Relaxed structures: Fd-3m Ge(111) on P-3m1 Rb2PtC2(11-20)

7 cells of Ge(111) on 2 of Rb2PtC2(11-20), with [12-3] along [0001]; the film is strained by +1.1% and −1.9% in the plane and +0.4% along its normal. The learned potential PET-MAD placed the film on the substrate, for up to three pairs of terminations. DFT then relaxed up to 6 Å on each side of the interface, with the rest of the substrate held and the rest of the film rigid, and the same atoms of each slab alone.

The interface (C36Ge98H7Pt18Rb36), relaxed in r2SCAN+rVV10:
195
Lattice="-10.3811 0 0 -5.1905 -9.2696 0 0 0 60.48" pbc="T T F"
Rb -13.881 -6.415 7.198
Rb -8.691 -6.415 7.198
Rb -6.809 -2.813 7.201
Rb -1.618 -2.813 7.201
Pt -15.545 -9.248 7.493
C -12.319 -9.217 7.497
Pt -10.355 -9.248 7.493
C -7.129 -9.217 7.497
C -8.391 -0.01 7.495
C -3.2 -0.01 7.495
Pt -10.359 -4.627 9.728
Pt -5.168 -4.627 9.728
C -12.321 -4.608 9.758
C -8.395 -4.639 9.76
C -7.131 -4.608 9.758
C -3.204 -4.639 9.76
Rb -11.826 -7.657 10.018
Rb -6.636 -7.657 10.018
Rb -8.925 -1.589 10.01
Rb -3.735 -1.589 10.01
Rb -8.914 -6.18 12.562
Rb -3.723 -6.18 12.562
Rb -11.848 -3.09 12.562
Rb -6.658 -3.09 12.562
C -8.421 0 12.562
C -7.151 0 12.562
Pt -5.191 0 12.562
C -3.23 0 12.562
C -1.96 0 12.562
Pt 0 0 12.562
Rb -11.848 -7.725 15.238
Rb -6.658 -7.725 15.238
C -12.341 -4.635 15.238
Pt -10.381 -4.635 15.238
C -8.421 -4.635 15.238
C -7.151 -4.635 15.238
Pt -5.191 -4.635 15.238
C -3.23 -4.635 15.238
Rb -8.914 -1.545 15.238
Rb -3.723 -1.545 15.238
Rb -8.914 -6.18 17.914
Rb -3.723 -6.18 17.914
Rb -11.848 -3.09 17.914
Rb -6.658 -3.09 17.914
C -8.421 0 17.914
C -7.151 0 17.914
Pt -5.191 0 17.914
C -3.23 0 17.914
C -1.96 0 17.914
Pt 0 0 17.914
Rb -11.848 -7.725 20.59
Rb -6.658 -7.725 20.59
C -12.341 -4.635 20.59
Pt -10.381 -4.635 20.59
C -8.421 -4.635 20.59
C -7.151 -4.635 20.59
Pt -5.191 -4.635 20.59
C -3.23 -4.635 20.59
Rb -8.914 -1.545 20.59
Rb -3.723 -1.545 20.59
Rb -8.914 -6.18 23.266
Rb -3.723 -6.18 23.266
Rb -11.848 -3.09 23.266
Rb -6.658 -3.09 23.266
C -8.421 0 23.266
C -7.151 0 23.266
Pt -5.191 0 23.266
C -3.23 0 23.266
C -1.96 0 23.266
Pt 0 0 23.266
Pt -5.215 -4.637 25.835
Rb -11.82 -7.742 25.947
Pt -10.404 -4.665 25.937
C -8.443 -4.69 25.926
C -7.176 -4.677 25.869
C -12.366 -4.628 25.903
C -3.251 -4.609 25.853
Rb -8.939 -1.593 25.939
Rb -6.721 -7.722 25.985
Rb -3.72 -1.569 25.984
Rb -3.707 -6.298 28.363
Rb -6.726 -3.091 28.472
C -7.184 -0.057 28.624
C -8.446 -0.025 28.608
Rb -9.052 -6.231 28.707
Rb -11.824 -3.128 28.661
C -7.184 -9.265 28.807
Pt -5.213 -9.218 28.808
Pt -5.232 -0.154 28.842
C -3.26 -0.095 28.818
Ge -11.903 -6.047 30.959
Ge -5.237 -4.824 30.973
Ge -9.002 -3.464 30.961
Ge -14.891 -8.786 31.164
Ge -5.903 -0.71 31.182
Ge -8.203 -7.393 31.814
Ge -2.287 -2.165 31.833
Ge -8.209 -1.317 31.91
Ge -3.741 -6.509 31.97
Ge -7.446 -5.087 32.021
Ge -4.617 -2.659 32.007
Ge -10.564 -7.765 32.092
Ge -11.106 -3.991 32.112
Ge -6.677 -9.194 32.217
Ge -3.77 -6.587 34.445
Ge -8.203 -1.249 34.407
Ge -7.49 -5.249 34.51
Ge -4.524 -2.575 34.506
Ge -10.464 -7.871 34.561
Ge -11.203 -3.891 34.569
Ge -6.713 -9.194 34.666
Ge -12.718 -8.348 35.341
Ge -3.075 -4.377 35.323
Ge -6.782 -3.023 35.324
Ge -5.994 -6.974 35.358
Ge -9.727 -5.678 35.353
Ge -10.415 -1.715 35.353
Ge -3.805 -0.384 35.353
Ge -12.697 -8.334 37.797
Ge -6.024 -7.01 37.797
Ge -9.732 -5.686 37.797
Ge -3.058 -4.362 37.797
Ge -6.766 -3.037 37.797
Ge -10.473 -1.713 37.797
Ge -3.8 -0.389 37.797
Ge -14.939 -8.785 38.625
Ge -8.266 -7.461 38.625
Ge -11.973 -6.136 38.625
Ge -5.3 -4.812 38.625
Ge -9.007 -3.488 38.625
Ge -2.334 -2.164 38.625
Ge -6.041 -0.84 38.625
Ge -14.922 -8.776 41.076
Ge -8.248 -7.451 41.076
Ge -11.956 -6.127 41.076
Ge -5.282 -4.803 41.076
Ge -8.99 -3.479 41.076
Ge -2.316 -2.155 41.076
Ge -6.024 -0.83 41.076
Ge -6.783 -9.226 41.903
Ge -10.49 -7.902 41.903
Ge -3.817 -6.578 41.903
Ge -7.524 -5.254 41.903
Ge -11.232 -3.929 41.903
Ge -4.558 -2.605 41.903
Ge -8.266 -1.281 41.903
Ge -6.766 -9.217 44.355
Ge -10.473 -7.893 44.355
Ge -3.8 -6.569 44.355
Ge -7.507 -5.244 44.355
Ge -11.215 -3.92 44.355
Ge -4.541 -2.596 44.355
Ge -8.248 -1.272 44.355
Ge -12.715 -8.344 45.182
Ge -6.041 -7.019 45.182
Ge -9.749 -5.695 45.182
Ge -3.075 -4.371 45.182
Ge -6.783 -3.047 45.182
Ge -10.49 -1.722 45.182
Ge -3.817 -0.398 45.182
Ge -12.723 -8.344 47.631
Ge -6.049 -7.02 47.631
Ge -9.757 -5.696 47.631
Ge -3.083 -4.372 47.631
Ge -6.791 -3.047 47.631
Ge -10.498 -1.723 47.631
Ge -3.825 -0.399 47.631
Ge -14.967 -8.797 48.46
Ge -8.293 -7.473 48.46
Ge -12.001 -6.149 48.46
Ge -5.327 -4.825 48.46
Ge -9.035 -3.501 48.46
Ge -2.361 -2.176 48.46
Ge -6.069 -0.852 48.46
Ge -14.972 -8.798 50.905
Ge -8.298 -7.473 50.905
Ge -12.006 -6.149 50.905
Ge -5.332 -4.825 50.905
Ge -9.04 -3.501 50.905
Ge -2.366 -2.177 50.905
Ge -6.074 -0.852 50.905
Ge -6.835 -9.251 51.692
Ge -10.542 -7.927 51.692
Ge -3.869 -6.603 51.692
Ge -7.576 -5.279 51.692
Ge -11.284 -3.954 51.692
Ge -4.61 -2.63 51.692
Ge -8.318 -1.306 51.692
H -6.846 -9.254 53.234
H -10.554 -7.929 53.234
H -3.88 -6.605 53.234
H -7.588 -5.281 53.234
H -11.295 -3.957 53.234
H -4.622 -2.633 53.234
H -8.329 -1.308 53.234

The strained slab of Fd-3m Ge(111) alone (Ge98H7), relaxed in r2SCAN+rVV10:
105
Lattice="-10.3811 0 0 -5.1905 -9.2696 0 0 0 35.84" pbc="T T F"
Ge -11.923 -6.116 6.749
Ge -5.251 -4.845 6.693
Ge -8.987 -3.464 6.732
Ge -5.974 -0.83 6.717
Ge -14.764 -8.753 7.694
Ge -8.314 -7.366 7.655
Ge -2.313 -2.277 7.692
Ge -7.428 -5.115 7.849
Ge -4.681 -2.679 7.835
Ge -10.643 -7.968 7.878
Ge -3.712 -6.416 7.909
Ge -11.065 -4.085 7.915
Ge -8.102 -1.428 7.858
Ge -6.748 -9.231 8.028
Ge -7.504 -5.253 10.345
Ge -4.512 -2.606 10.345
Ge -10.451 -7.881 10.367
Ge -3.774 -6.579 10.385
Ge -11.207 -3.917 10.393
Ge -8.235 -1.25 10.356
Ge -6.751 -9.211 10.524
Ge -12.693 -8.352 11.234
Ge -6.015 -6.989 11.241
Ge -9.725 -5.702 11.227
Ge -3.058 -4.374 11.232
Ge -6.768 -3.055 11.203
Ge -10.448 -1.747 11.243
Ge -3.834 -0.414 11.234
Ge -12.71 -8.354 13.681
Ge -6.036 -7.03 13.681
Ge -9.744 -5.705 13.681
Ge -3.07 -4.381 13.681
Ge -6.778 -3.057 13.681
Ge -10.485 -1.733 13.681
Ge -3.812 -0.409 13.681
Ge -14.951 -8.805 14.509
Ge -8.278 -7.481 14.509
Ge -11.985 -6.156 14.509
Ge -5.312 -4.832 14.509
Ge -9.019 -3.508 14.509
Ge -2.346 -2.184 14.509
Ge -6.053 -0.859 14.509
Ge -14.934 -8.795 16.96
Ge -8.261 -7.471 16.96
Ge -11.968 -6.147 16.96
Ge -5.295 -4.823 16.96
Ge -9.002 -3.498 16.96
Ge -2.329 -2.174 16.96
Ge -6.036 -0.85 16.96
Ge -6.795 -9.246 17.787
Ge -10.502 -7.922 17.787
Ge -3.829 -6.598 17.787
Ge -7.536 -5.274 17.787
Ge -11.244 -3.949 17.787
Ge -4.57 -2.625 17.787
Ge -8.278 -1.301 17.787
Ge -6.778 -9.237 20.238
Ge -10.485 -7.913 20.238
Ge -3.812 -6.588 20.238
Ge -7.519 -5.264 20.238
Ge -11.227 -3.94 20.238
Ge -4.553 -2.616 20.238
Ge -8.261 -1.291 20.238
Ge -12.727 -8.363 21.066
Ge -6.053 -7.039 21.066
Ge -9.761 -5.715 21.066
Ge -3.087 -4.391 21.066
Ge -6.795 -3.067 21.066
Ge -10.502 -1.742 21.066
Ge -3.829 -0.418 21.066
Ge -12.735 -8.364 23.514
Ge -6.061 -7.04 23.514
Ge -9.769 -5.715 23.514
Ge -3.095 -4.391 23.514
Ge -6.803 -3.067 23.514
Ge -10.51 -1.743 23.514
Ge -3.837 -0.419 23.514
Ge -14.979 -8.817 24.344
Ge -8.305 -7.493 24.344
Ge -12.013 -6.169 24.344
Ge -5.339 -4.845 24.344
Ge -9.047 -3.52 24.344
Ge -2.373 -2.196 24.344
Ge -6.081 -0.872 24.344
Ge -14.984 -8.818 26.789
Ge -8.31 -7.493 26.789
Ge -12.018 -6.169 26.789
Ge -5.344 -4.845 26.789
Ge -9.052 -3.521 26.789
Ge -2.378 -2.196 26.789
Ge -6.086 -0.872 26.789
Ge -10.554 -7.947 27.576
Ge -3.881 -6.623 27.576
Ge -7.588 -5.298 27.576
Ge -11.296 -3.974 27.576
Ge -4.622 -2.65 27.576
Ge -8.33 -1.326 27.576
Ge -1.656 -0.001 27.576
H -10.566 -7.949 29.117
H -3.892 -6.625 29.117
H -7.6 -5.301 29.117
H -11.307 -3.977 29.117
H -4.634 -2.652 29.117
H -8.341 -1.328 29.117
H -1.668 -0.004 29.117
